Relaxed structures from a DFT study of an O vacancy near the interface of SiO2 on Si(110)

They can include metastable forms and reference structures, such as a clean host or a free molecule. Learned potentials proposed many of the starting structures, and made any amorphous part.

A periodic cell (H6O72Si152, charge +2), relaxed in r2SCAN:
230
Lattice="10.8886 0 0 0 11.5491 0 -0.1241 0.8352 31.0585" pbc="T T T"
Si 1.671 4.105 0.445
Si 1.468 0.275 0.637
Si 7.873 2.16 0.569
Si 7.913 6.016 0.624
Si 2.957 6.139 0.558
Si 2.924 2.109 0.703
Si 1.43 7.876 0.708
Si 6.721 0.11 0.766
Si 2.708 9.849 0.768
Si 6.595 4.098 0.863
Si 6.745 8.018 0.925
Si 8.178 9.839 0.863
Si 9.509 2.218 2.361
Si 0.101 4.11 2.353
Si 9.529 5.997 2.404
Si -0.004 0.302 2.498
Si 4.099 6.034 2.63
Si 10.875 7.929 2.562
Si 5.408 0.204 2.696
Si 4.099 2.157 2.716
Si 4.021 9.864 2.713
Si 9.584 9.899 2.684
Si 5.39 4.099 2.811
Si 5.403 7.973 2.799
Si 8.21 2.2 4.414
Si 1.317 4.11 4.427
Si 8.212 6.019 4.439
Si 1.308 0.283 4.496
Si 6.846 0.268 4.545
Si 2.674 6.034 4.503
Si 1.314 7.946 4.524
Si 2.672 2.187 4.56
Si 6.85 4.11 4.602
Si 6.856 7.952 4.611
Si 2.643 9.891 4.581
Si 8.192 9.89 4.581
Si -0.019 0.277 6.448
Si 9.517 2.198 6.395
Si -0.01 4.119 6.395
Si 4.071 6.038 6.428
Si 9.52 6.041 6.413
Si 5.441 0.28 6.452
Si 4.072 2.203 6.462
Si 5.446 4.122 6.489
Si -0.017 7.963 6.468
Si 5.438 7.963 6.493
Si 4.072 9.898 6.465
Si 9.527 9.896 6.502
Si 8.15 2.207 8.336
Si 1.35 4.129 8.341
Si 1.359 0.281 8.371
Si 6.788 0.283 8.386
Si 2.715 2.208 8.386
Si 6.791 4.13 8.41
Si 2.717 6.051 8.365
Si 8.149 6.054 8.351
Si 1.361 7.976 8.386
Si 6.785 7.976 8.425
Si 2.721 9.904 8.401
Si 8.144 9.903 8.405
Si -0.012 0.286 10.297
Si 5.426 0.289 10.314
Si 4.065 2.215 10.318
Si 9.515 2.212 10.265
Si -0.016 4.142 10.274
Si 5.426 4.139 10.329
Si 4.068 6.063 10.304
Si 9.513 6.068 10.279
Si -0.006 7.987 10.317
Si 4.071 9.911 10.338
Si 9.518 9.909 10.315
Si 5.43 7.986 10.356
Si 2.689 2.222 12.232
Si 8.147 2.219 12.193
Si 6.792 4.149 12.244
Si 1.338 4.155 12.213
Si 2.706 6.076 12.227
Si 8.152 6.076 12.213
Si 8.159 9.917 12.239
Si 1.34 11.838 12.235
Si 6.794 11.836 12.232
Si 1.345 8 12.262
Si 6.79 8.004 12.292
Si 2.709 9.922 12.27
Si 4.071 2.216 14.136
Si 9.525 2.225 14.098
Si -0.021 4.155 14.144
Si 4.085 6.099 14.143
Si 9.504 6.09 14.137
Si 5.417 4.146 14.164
Si -0.019 8.006 14.199
Si 5.424 8.022 14.239
Si 4.047 9.935 14.226
Si 9.5 9.92 14.175
Si -0.024 11.845 14.161
Si 5.425 11.856 14.155
Si 8.219 2.246 16.035
Si 1.448 4.142 15.997
Si 2.706 6.1 16.038
Si 8.093 6.096 16.022
Si 2.758 2.198 16.078
Si 6.795 4.139 16.071
Si 8.08 9.943 16.062
Si 1.306 11.883 16.111
Si 6.795 11.897 16.069
Si 1.298 8.007 16.17
Si 6.714 8.024 16.238
Si 2.661 9.939 16.168
Si 9.629 2.388 17.948
Si 0.177 4.251 17.919
Si 9.506 5.996 17.866
Si 4.116 2.22 18.016
Si 5.45 4.149 18.013
Si 4.027 6.021 17.967
Si 10.692 8.032 18.043
Si 9.397 10.006 17.976
Si 5.457 11.839 18.005
Si 10.814 11.877 18.046
Si 3.986 10.023 18.14
Si 5.253 7.981 18.194
H 3.224 2.233 19.22
O 8.571 2.803 19.157
O 8.58 5.564 19.183
O 6.342 4.178 19.42
O 0.981 4.425 19.39
O 3.121 5.979 19.356
O 8.475 10.068 19.362
O 0.856 11.702 19.405
O 6.396 11.736 19.367
O 3.128 10.334 19.54
Si 7.93 4.18 19.721
O 5.905 7.699 19.717
Si 1.891 5.461 20.236
Si 0.3 8.071 20.329
Si 1.79 10.777 20.338
Si 7.39 10.842 20.261
O 1.076 6.718 20.835
O 1.059 9.424 20.853
H 9.872 8.071 21.001
Si 5.996 8.247 21.219
O 6.601 9.743 21.163
O 8.231 4.136 21.298
O 8.084 11.85 21.328
O 2.486 4.71 21.572
O 2.076 11.675 21.667
O 4.557 8.358 22.01
O 6.881 7.256 22.188
O 4.981 4.114 22.444
Si 3.389 3.892 22.561
O 6.542 2.002 22.713
O 3.059 2.341 22.682
Si 8.738 4.628 22.721
Si 7.663 0.831 22.781
O 9.15 6.2 22.772
Si 2.076 1.073 22.956
O 10.005 3.773 23.242
Si 8.077 7.306 23.291
O 0.655 1.666 23.439
Si 6.136 3.405 23.362
O 8.402 8.902 23.481
O 8.963 1.36 23.553
Si 4.461 8.41 23.62
O 7.417 4.332 23.66
O 7.012 11.205 23.665
Si 10.172 2.327 23.957
O 3.081 4.442 24.21
O 4.24 6.869 24.154
O 5.837 8.949 24.249
O 3.237 9.269 24.2
O 2.702 11.821 24.208
Si 7.247 9.746 24.279
H 0.408 9.636 24.493
O 5.389 3.163 24.818
O 7.864 6.854 24.853
Si 2.461 10.439 25.001
Si 3.297 5.991 25.067
O 0.906 10.055 25.199
Si 4.045 3.658 25.492
O 1.989 6.769 25.503
O 10.11 2.528 25.57
O 7.626 9.913 25.838
O 10.324 7.162 25.994
O 9.162 4.899 26.118
Si 8.839 6.482 26.092
O 3.292 2.461 26.233
O 4.04 5.107 26.239
H 7.685 0.807 26.444
O 3.022 10.671 26.513
Si 9.469 3.446 26.741
Si 0.867 6.92 26.698
Si 7.134 11.076 26.85
O 5.513 11.219 26.905
O 8.068 2.917 27.358
O 8.112 6.983 27.428
O 1.296 1.137 27.509
O 1.028 5.549 27.517
Si 2.598 2.034 27.632
Si 4.148 10.831 27.619
O 1.22 8.125 27.705
O 10.506 3.485 27.993
O 3.773 0.957 28.412
O 2.244 3.386 28.414
O 9.812 9.239 28.442
O 7.533 10.616 28.35
O 9.844 11.841 28.405
Si 0.884 4.318 28.541
O 5.798 2.652 28.634
O 6.938 4.986 28.593
O 4.214 9.561 28.584
Si 7.259 3.411 28.672
Si 7.243 6.574 28.717
O 5.835 7.399 28.692
Si 0.485 9.028 28.827
Si 0.519 11.971 28.759
O 1.194 10.497 28.867
Si 9.011 10.548 28.963
Si 4.828 8.348 29.546
Si 4.842 1.783 29.591
O 8.123 3.027 29.987
O 8.136 6.881 30.039
O 0.726 1.233 30.134
O 0.716 4.809 30.053
O 3.675 7.42 30.218
O 0.545 8.422 30.31
O 5.662 12.246 30.415
O 3.873 2.667 30.483
O 9.006 10.592 30.563
O 5.657 9.128 30.665
H 3.511 10.715 30.67
H 5.458 4.992 30.819

A periodic cell (H6O72Si152), relaxed in r2SCAN:
230
Lattice="10.8886 0 0 0 11.5491 0 -0.1241 0.8352 31.0585" pbc="T T T"
Si 1.674 4.119 0.421
Si 2.944 6.175 0.49
Si 1.466 0.316 0.638
Si 7.875 2.179 0.561
Si 7.937 6.043 0.612
Si 2.946 2.132 0.686
Si 1.405 7.908 0.729
Si 6.686 0.15 0.785
Si 6.606 4.128 0.849
Si 2.69 9.877 0.762
Si 6.736 8.041 0.884
Si 8.147 9.891 0.86
Si 0.103 4.128 2.345
Si 9.504 2.236 2.361
Si 9.526 6.016 2.415
Si -0.009 0.32 2.501
Si 4.081 6.061 2.588
Si 10.877 7.943 2.598
Si 5.383 0.232 2.714
Si 4.09 2.187 2.717
Si 4.015 9.877 2.702
Si 9.576 9.911 2.673
Si 5.385 4.129 2.792
Si 5.41 7.987 2.781
Si 8.199 2.214 4.408
Si 1.307 4.127 4.422
Si 8.206 6.03 4.441
Si 1.302 0.293 4.494
Si 6.837 0.279 4.546
Si 2.676 6.046 4.485
Si 1.312 7.956 4.547
Si 2.659 2.204 4.556
Si 6.836 4.125 4.594
Si 6.846 7.962 4.606
Si 2.642 9.9 4.577
Si 8.185 9.9 4.573
Si 10.861 0.281 6.445
Si 9.505 2.204 6.39
Si -0.019 4.126 6.39
Si 4.061 6.042 6.418
Si 9.507 6.045 6.416
Si 5.433 0.285 6.451
Si 4.06 2.207 6.458
Si 5.436 4.125 6.484
Si -0.027 7.967 6.478
Si 5.43 7.967 6.489
Si 4.063 9.903 6.464
Si 9.515 9.9 6.498
Si 8.14 2.204 8.333
Si 1.338 4.126 8.335
Si 8.136 6.051 8.35
Si 1.344 0.277 8.371
Si 6.775 0.28 8.386
Si 2.704 2.204 8.383
Si 6.777 4.126 8.407
Si 2.708 6.047 8.357
Si 1.348 7.972 8.391
Si 6.77 7.973 8.424
Si 2.71 9.901 8.399
Si 8.132 9.9 8.402
Si 5.413 0.278 10.313
Si 4.049 2.202 10.316
Si 9.5 2.201 10.265
Si -0.03 4.131 10.267
Si 5.413 4.127 10.327
Si 4.054 6.052 10.299
Si 9.496 6.057 10.276
Si -0.02 7.976 10.318
Si 4.054 9.901 10.339
Si 9.502 9.897 10.316
Si -0.026 11.823 10.299
Si 5.416 7.977 10.357
Si 2.67 2.202 12.229
Si 8.133 2.2 12.194
Si 1.32 4.137 12.206
Si 6.775 4.129 12.245
Si 2.691 6.058 12.221
Si 8.135 6.058 12.206
Si 8.146 9.899 12.243
Si 1.32 11.818 12.241
Si 6.777 11.817 12.231
Si 1.326 7.981 12.262
Si 6.772 7.987 12.296
Si 2.693 9.903 12.273
Si 4.049 2.187 14.132
Si 9.504 2.199 14.103
Si -0.039 4.13 14.134
Si 4.068 6.074 14.136
Si 9.484 6.065 14.128
Si 5.396 4.117 14.163
Si -0.036 7.981 14.197
Si 5.408 7.997 14.247
Si 4.025 9.907 14.232
Si 9.48 9.895 14.184
Si -0.041 11.82 14.171
Si 5.404 11.828 14.151
Si 8.191 2.208 16.037
Si 1.436 4.114 15.978
Si 2.697 6.073 16.031
Si 8.062 6.056 16.001
Si 2.742 2.167 16.076
Si 6.763 4.103 16.076
Si 8.056 9.91 16.072
Si 1.288 11.851 16.125
Si 6.763 11.861 16.068
Si 1.277 7.974 16.168
Si 2.644 9.905 16.18
Si 6.689 7.989 16.252
Si 9.486 5.943 17.826
Si 9.607 2.34 17.948
Si 0.16 4.195 17.894
Si 4.091 2.189 18.02
Si 5.425 4.121 18.035
Si 4 5.998 17.978
Si 10.654 7.974 18.02
Si 9.364 9.962 17.997
Si 5.426 11.805 18.008
Si 10.795 11.822 18.069
Si 5.243 7.947 18.239
Si 3.963 9.98 18.166
O 8.551 2.779 19.141
O 8.544 5.535 19.126
H 3.18 2.191 19.204
O 0.982 4.325 19.335
O 3.026 5.982 19.301
O 6.386 11.714 19.343
O 6.336 4.145 19.419
O 8.444 10.048 19.373
O 0.834 11.617 19.415
O 3.1 10.284 19.55
Si 7.924 4.159 19.728
O 5.898 7.678 19.743
Si 1.874 5.352 20.235
Si 0.241 7.936 20.308
Si 7.358 10.832 20.285
Si 1.743 10.665 20.366
O 0.975 6.569 20.8
O 1.029 9.276 20.774
H 9.797 7.975 20.935
O 6.549 9.737 21.157
O 8.291 4.15 21.275
Si 5.998 8.213 21.271
O 8.048 11.87 21.31
O 2.527 4.59 21.482
O 1.952 11.463 21.741
O 4.589 8.228 22.077
O 3.1 2.148 22.238
O 6.986 7.263 22.158
O 4.98 4.014 22.373
Si 3.383 3.721 22.518
Si 8.75 4.643 22.727
Si 7.72 0.859 22.8
O 6.63 2.041 22.808
O 9.206 6.204 22.772
Si 2.121 1.04 22.884
O 10.006 3.775 23.234
Si 8.148 7.322 23.301
O 0.752 1.74 23.396
Si 6.109 3.451 23.406
O 9.092 1.318 23.481
O 8.492 8.915 23.472
O 7.405 4.405 23.618
Si 4.525 8.322 23.717
O 7.102 11.217 23.675
Si 10.249 2.333 23.927
O 2.952 3.986 24.06
O 5.946 8.958 24.182
O 3.372 9.364 24.161
O 2.78 11.901 24.19
Si 7.329 9.751 24.273
O 4.314 6.897 24.404
H 0.661 9.263 24.741
O 5.376 3.296 24.846
O 7.949 6.888 24.867
Si 2.533 10.486 24.933
O 0.951 10.154 24.952
Si 3.908 3.792 25.365
O 10.131 2.519 25.545
O 2.135 7.009 25.711
O 7.686 9.946 25.844
O 10.396 7.21 26.011
O 9.228 4.916 26.106
Si 8.933 6.507 26.094
Si 3.825 6.802 26.061
O 3.333 2.502 26.229
H 7.645 0.88 26.304
O 3.925 5.098 26.266
O 2.995 10.711 26.498
Si 9.52 3.457 26.715
Si 0.947 6.998 26.757
O 5.504 11.234 26.795
Si 7.125 11.154 26.764
O 8.117 2.944 27.361
O 1.347 1.169 27.546
O 8.2 6.974 27.45
Si 2.643 2.099 27.59
O 0.995 5.617 27.599
Si 4.163 10.85 27.553
O 1.103 8.169 27.872
O 10.551 3.474 27.973
O 7.497 10.825 28.314
O 3.815 0.988 28.406
O 9.85 11.968 28.387
O 2.264 3.406 28.454
Si 0.907 4.337 28.533
O 9.705 9.359 28.499
O 4.266 9.644 28.594
O 5.859 2.657 28.676
Si 7.308 3.422 28.671
O 7.001 5 28.654
Si 7.337 6.584 28.738
O 5.971 7.448 28.805
Si 0.523 12.051 28.772
Si 0.363 9.104 28.917
Si 8.96 10.722 28.946
O 1.116 10.554 28.969
Si 4.836 8.373 29.49
Si 4.852 1.787 29.569
O 8.167 3.024 30.003
O 0.69 4.773 30.075
O 8.257 6.857 30.067
O 0.694 1.305 30.167
O 3.667 7.445 30.166
O 0.369 8.53 30.426
O 5.645 12.26 30.449
O 3.908 2.681 30.5
O 8.942 10.796 30.551
O 5.577 9.152 30.698
H 3.491 10.731 30.668
H 5.457 5.023 30.821

A periodic cell (H6O72Si152), relaxed in r2SCAN:
230
Lattice="10.8886 0 0 0 11.5491 0 -0.1241 0.8352 31.0585" pbc="T T T"
Si 1.472 4.04 0.549
Si 1.491 0.276 0.58
Si 7.929 2.085 0.624
Si 7.947 6.043 0.62
Si 1.433 7.852 0.624
Si 2.829 5.968 0.705
Si 2.715 9.824 0.667
Si 6.594 0.166 0.824
Si 2.887 2.164 0.756
Si 6.687 4.072 0.823
Si 6.636 7.976 0.78
Si 8.023 9.878 0.756
Si 9.49 2.14 2.432
Si -0.004 4.065 2.441
Si 9.502 6.001 2.435
Si 0 0.24 2.465
Si 10.875 7.914 2.513
Si 9.512 9.854 2.574
Si 4.048 5.996 2.705
Si 5.357 7.955 2.725
Si 3.967 9.844 2.67
Si 5.319 0.208 2.753
Si 4.035 2.171 2.776
Si 5.394 4.078 2.753
Si 8.166 2.151 4.441
Si 8.171 6.007 4.44
Si 1.277 0.237 4.486
Si 1.269 4.087 4.47
Si 1.28 7.925 4.507
Si 8.167 9.858 4.527
Si 6.799 0.227 4.56
Si 2.619 2.166 4.604
Si 6.821 4.082 4.577
Si 2.637 6.004 4.561
Si 6.806 7.934 4.558
Si 2.62 9.855 4.564
Si 10.842 0.24 6.438
Si 9.484 2.16 6.409
Si 10.832 4.093 6.42
Si 9.48 6.019 6.413
Si 5.411 0.24 6.466
Si 4.043 2.168 6.479
Si 5.42 4.088 6.474
Si 4.045 6.009 6.456
Si 5.413 7.937 6.466
Si 10.842 7.935 6.454
Si 4.041 9.863 6.455
Si 9.491 9.862 6.468
Si 8.125 2.169 8.345
Si 1.325 4.096 8.348
Si 8.121 6.024 8.349
Si 1.333 0.244 8.364
Si 6.762 0.244 8.391
Si 2.69 2.172 8.397
Si 6.766 4.094 8.399
Si 2.695 6.018 8.383
Si 1.334 7.942 8.375
Si 6.759 7.946 8.401
Si 2.696 9.868 8.393
Si 8.123 9.868 8.386
Si 4.047 2.176 10.321
Si 9.496 2.173 10.268
Si -0.035 4.104 10.275
Si 5.41 4.101 10.324
Si 4.052 6.027 10.311
Si 9.493 6.031 10.27
Si -0.023 7.949 10.308
Si 5.412 7.953 10.337
Si 4.048 9.873 10.331
Si 9.501 9.871 10.3
Si -0.029 11.797 10.295
Si 5.408 11.799 10.317
Si 2.677 2.181 12.234
Si 8.138 2.176 12.197
Si 1.326 4.115 12.207
Si 6.782 4.108 12.238
Si 2.696 6.035 12.231
Si 8.14 6.037 12.202
Si 8.154 9.878 12.23
Si 1.325 11.798 12.234
Si 6.782 11.793 12.226
Si 1.33 7.958 12.254
Si 6.78 7.966 12.266
Si 2.695 9.881 12.268
Si 4.068 2.171 14.13
Si 9.518 2.179 14.1
Si -0.028 4.112 14.133
Si 9.496 6.046 14.123
Si 4.082 6.056 14.138
Si 5.418 11.809 14.145
Si 5.414 4.101 14.161
Si -0.023 7.962 14.193
Si 5.418 7.983 14.207
Si 4.035 9.891 14.223
Si 9.498 9.878 14.169
Si -0.023 11.803 14.17
Si 8.217 2.192 16.038
Si 1.455 4.1 15.97
Si 8.082 6.045 15.999
Si 2.717 6.057 16.038
Si 2.768 2.158 16.072
Si 6.79 4.087 16.071
Si 8.088 9.9 16.061
Si 1.321 11.84 16.118
Si 6.787 11.846 16.056
Si 1.297 7.958 16.164
Si 6.713 7.983 16.189
Si 2.666 9.887 16.179
Si 9.509 5.943 17.829
Si 9.641 2.329 17.945
Si 0.182 4.196 17.883
Si 4.118 2.178 18.016
Si 5.461 4.104 18.031
Si 4.037 5.98 17.976
Si 10.694 7.966 18.03
Si 9.425 9.964 17.972
Si 5.447 11.79 17.988
Si -0.037 11.822 18.07
Si 5.292 7.936 18.154
Si 3.987 9.967 18.164
O 8.584 2.762 19.14
O 8.585 5.519 19.138
H 3.215 2.176 19.207
O 1.008 4.347 19.321
O 3.104 5.951 19.331
O 6.412 11.696 19.319
O 6.37 4.131 19.419
O 8.528 10.088 19.358
O 0.876 11.62 19.431
O 6.114 7.67 19.58
O 3.143 10.285 19.56
Si 7.959 4.141 19.726
Si 1.918 5.34 20.234
Si 0.306 7.943 20.32
Si 7.421 10.852 20.25
Si 1.794 10.682 20.388
O 1.057 6.581 20.812
O 1.074 9.293 20.798
H 9.864 7.962 20.957
Si 6.143 8.169 21.111
O 6.658 9.706 21.107
O 8.325 4.126 21.277
O 8.071 11.929 21.264
O 2.528 4.524 21.477
O 4.674 8.149 21.808
O 2.023 11.499 21.758
O 7.042 7.198 22.063
O 4.994 4.035 22.391
O 3.156 2.147 22.45
Si 3.398 3.742 22.566
Si 8.789 4.605 22.729
Si 7.727 0.876 22.766
O 6.625 2.048 22.831
O 9.247 6.166 22.804
Si 2.16 0.994 22.989
O 10.042 3.732 23.232
Si 8.151 7.276 23.257
Si 6.122 3.463 23.421
Si 4.503 8.361 23.404
O 8.471 8.871 23.402
O 9.089 1.302 23.492
O 0.774 1.68 23.472
O 7.075 11.193 23.54
O 7.436 4.391 23.615
O 3.238 9.309 23.671
Si 10.262 2.296 23.955
O 5.871 8.984 24.03
O 2.99 4.165 24.086
O 4.218 6.959 24.17
Si 7.306 9.743 24.155
O 2.786 11.786 24.286
H 0.513 9.218 24.73
O 7.828 6.861 24.811
O 0.928 10.08 24.796
Si 2.535 10.261 24.781
O 5.381 3.371 24.873
Si 3.931 3.905 25.391
O 10.132 2.523 25.56
O 1.983 6.917 25.631
Si 3.626 6.817 25.689
O 7.715 9.961 25.702
O 10.265 7.115 25.9
O 9.025 4.846 26.103
Si 8.784 6.446 26.056
O 4.044 5.319 26.196
O 3.213 9.937 26.231
O 3.262 2.764 26.31
H 5.968 11.729 26.355
Si 9.443 3.409 26.724
Si 0.78 7.016 26.705
Si 6.662 10.52 26.812
Si 4.11 8.768 26.953
O 5.628 9.309 27.054
O 8.127 2.716 27.385
O 8.094 6.996 27.409
O 1.367 1.316 27.549
O 0.991 8.332 27.604
Si 2.636 2.304 27.715
O 0.839 5.78 27.721
O 10.45 3.58 27.984
O 7.449 10.852 28.184
O 9.849 12.012 28.315
O 2.143 3.631 28.512
O 3.751 8.477 28.524
O 9.67 9.412 28.474
O 3.731 1.497 28.597
Si 0.755 4.455 28.62
O 7.537 4.864 28.731
Si 0.528 12.115 28.711
Si 7.483 3.265 28.771
Si 7.438 6.457 28.779
Si 0.351 9.175 28.806
Si 8.905 10.794 28.841
O 5.93 2.845 28.858
O 5.878 6.892 28.868
O 1.107 10.608 28.876
Si 4.728 7.765 29.61
Si 4.793 2.054 29.679
O 0.658 1.31 30.149
O 8.304 2.774 30.092
O 8.288 6.97 30.072
O 0.499 4.825 30.175
O 0.489 8.475 30.255
O 8.807 10.877 30.449
O 5.499 0.873 30.529
O 3.78 6.807 30.503
O 5.477 8.862 30.538
H 3.545 10.645 30.591
O 3.987 3.022 30.696
H 5.615 4.945 30.744

A periodic cell (H6O72Si152, charge +2), relaxed in HSE06:
230
Lattice="10.8886 0 0 0 11.5491 0 -0.1241 0.8352 31.0585" pbc="T T T"
Si 1.672 4.102 0.459
Si 7.876 2.166 0.601
Si 7.911 6.018 0.641
Si 2.96 6.138 0.572
Si 1.475 0.27 0.666
Si 2.927 2.107 0.723
Si 1.435 7.874 0.731
Si 6.718 0.119 0.796
Si 2.712 9.845 0.801
Si 6.597 4.101 0.892
Si 6.741 8.018 0.939
Si 8.169 9.844 0.88
Si 9.514 2.219 2.383
Si 0.101 4.112 2.366
Si 9.528 5.997 2.418
Si -0.004 0.301 2.518
Si 4.1 6.034 2.644
Si 10.874 7.927 2.579
Si 5.406 0.205 2.723
Si 4.103 2.158 2.734
Si 4.024 9.864 2.74
Si 9.585 9.898 2.695
Si 5.39 4.102 2.834
Si 5.403 7.973 2.814
Si 8.212 2.201 4.428
Si 1.318 4.112 4.436
Si 8.214 6.019 4.449
Si 1.31 0.283 4.51
Si 2.674 6.035 4.513
Si 1.315 7.946 4.537
Si 6.851 0.269 4.561
Si 2.67 2.188 4.571
Si 6.854 4.111 4.618
Si 6.859 7.952 4.622
Si 2.642 9.891 4.6
Si 8.194 9.89 4.591
Si 9.52 2.199 6.404
Si -0.009 4.12 6.401
Si 4.073 6.04 6.433
Si 9.522 6.041 6.42
Si -0.018 0.278 6.456
Si 5.442 0.281 6.46
Si 4.075 2.204 6.467
Si 5.447 4.122 6.498
Si -0.017 7.964 6.476
Si 5.44 7.964 6.5
Si 4.076 9.899 6.476
Si 9.53 9.896 6.508
Si 8.151 2.209 8.339
Si 1.354 4.131 8.342
Si 1.362 0.281 8.374
Si 6.79 0.284 8.39
Si 2.716 2.208 8.387
Si 6.793 4.131 8.414
Si 2.72 6.052 8.367
Si 8.15 6.056 8.353
Si 1.364 7.977 8.389
Si 6.787 7.977 8.427
Si 2.723 9.905 8.406
Si 8.144 9.904 8.407
Si -0.011 0.287 10.295
Si 5.428 0.291 10.313
Si 4.068 2.216 10.314
Si 9.518 2.213 10.263
Si -0.014 4.144 10.271
Si 5.428 4.141 10.327
Si 4.072 6.065 10.302
Si 9.516 6.07 10.275
Si -0.004 7.989 10.314
Si 4.075 9.912 10.338
Si 9.521 9.91 10.313
Si 5.432 7.988 10.356
Si 2.689 2.223 12.222
Si 8.149 2.221 12.186
Si 1.342 4.158 12.206
Si 6.796 4.152 12.235
Si 2.708 6.078 12.221
Si 8.155 6.078 12.204
Si 8.162 9.919 12.234
Si 1.344 11.838 12.228
Si 6.799 11.838 12.226
Si 1.349 8.002 12.255
Si 6.794 8.005 12.288
Si 2.712 9.923 12.265
Si 4.075 2.218 14.119
Si 9.531 2.227 14.084
Si 5.418 4.149 14.148
Si -0.018 4.158 14.132
Si 4.089 6.103 14.133
Si 9.509 6.093 14.124
Si -0.021 11.846 14.148
Si 5.428 11.859 14.143
Si -0.015 8.008 14.187
Si 5.428 8.024 14.231
Si 4.051 9.937 14.216
Si 9.504 9.921 14.166
Si 8.224 2.249 16.016
Si 1.458 4.145 15.978
Si 6.804 4.141 16.044
Si 2.71 6.105 16.026
Si 8.093 6.101 16.002
Si 8.08 9.945 16.048
Si 2.766 2.2 16.057
Si 1.315 11.886 16.09
Si 6.8 11.9 16.052
Si 1.3 8.009 16.157
Si 6.713 8.026 16.231
Si 2.663 9.941 16.152
Si 9.51 5.997 17.84
Si 9.639 2.394 17.921
Si 0.184 4.258 17.895
Si 4.128 2.22 17.987
Si 5.464 4.145 17.982
Si 4.037 6.014 17.952
Si 10.686 8.038 18.021
Si 9.401 10.017 17.958
Si 5.462 11.837 17.984
Si -0.065 11.884 18.02
Si 3.983 10.029 18.125
Si 5.247 7.984 18.19
O 8.594 2.804 19.137
H 3.239 2.239 19.19
O 8.589 5.558 19.154
O 3.142 5.941 19.343
O 8.495 10.097 19.35
O 6.395 11.726 19.347
O 6.36 4.168 19.383
O 0.981 4.433 19.366
O 0.856 11.713 19.382
O 3.127 10.358 19.52
Si 7.943 4.176 19.693
O 5.891 7.708 19.715
Si 1.897 5.456 20.215
Si 7.395 10.849 20.245
Si 0.31 8.075 20.303
Si 1.787 10.791 20.316
O 1.102 6.73 20.795
O 1.065 9.432 20.816
H 9.894 8.066 20.992
O 6.621 9.74 21.141
Si 6.002 8.255 21.215
O 8.234 4.137 21.27
O 8.066 11.862 21.32
O 2.464 4.71 21.565
O 2.052 11.683 21.654
O 4.571 8.379 22.014
O 6.881 7.265 22.187
O 4.948 4.09 22.43
Si 3.357 3.89 22.558
O 6.517 1.987 22.717
O 3.006 2.348 22.684
Si 8.716 4.62 22.702
Si 7.64 0.822 22.778
O 9.132 6.189 22.765
Si 2.038 1.07 22.947
O 9.968 3.758 23.241
Si 6.107 3.396 23.346
Si 8.072 7.298 23.296
O 0.613 1.648 23.434
O 8.403 8.89 23.492
O 8.929 1.349 23.565
O 7.383 4.332 23.621
Si 4.467 8.415 23.622
O 6.995 11.183 23.646
Si 10.138 2.317 23.96
O 4.212 6.878 24.143
O 3.068 4.448 24.208
O 3.257 9.29 24.201
O 2.67 11.822 24.198
O 5.847 8.926 24.263
Si 7.246 9.738 24.28
H 0.421 9.641 24.503
O 5.37 3.168 24.807
O 7.872 6.841 24.857
Si 2.469 10.445 25.004
Si 3.283 5.997 25.062
O 0.925 10.034 25.215
Si 4.032 3.666 25.485
O 1.976 6.766 25.517
O 10.085 2.525 25.572
O 7.632 9.93 25.831
O 10.318 7.144 26.022
O 9.147 4.891 26.133
Si 8.832 6.472 26.106
O 3.291 2.475 26.243
O 4.038 5.116 26.223
H 7.687 0.822 26.443
O 3.045 10.687 26.508
Si 0.864 6.916 26.718
Si 9.466 3.443 26.754
Si 7.146 11.086 26.85
O 5.527 11.218 26.919
O 8.077 2.917 27.397
O 8.096 6.971 27.437
O 1.317 1.132 27.54
O 1.039 5.553 27.541
Si 2.612 2.037 27.645
Si 4.162 10.833 27.624
O 1.208 8.12 27.725
O 10.521 3.488 27.988
O 7.555 10.629 28.344
O 3.792 0.965 28.418
O 2.252 3.387 28.422
O 9.865 11.842 28.43
O 9.816 9.244 28.476
Si 0.894 4.316 28.551
O 6.933 4.984 28.618
O 4.22 9.567 28.594
O 5.809 2.655 28.669
Si 7.264 3.414 28.705
Si 7.233 6.572 28.733
O 5.827 7.396 28.704
Si 0.538 11.964 28.786
Si 0.487 9.027 28.851
O 1.204 10.489 28.886
Si 9.019 10.559 28.98
Si 4.844 1.788 29.613
Si 4.826 8.35 29.557
O 8.125 3.042 30.022
O 0.726 4.796 30.066
O 8.121 6.878 30.055
O 0.742 1.216 30.162
O 3.675 7.426 30.235
O 0.554 8.428 30.334
O 5.658 12.26 30.45
O 3.864 2.665 30.496
O 8.983 10.61 30.575
O 5.659 9.12 30.676
H 3.515 10.71 30.704
H 5.463 4.985 30.847
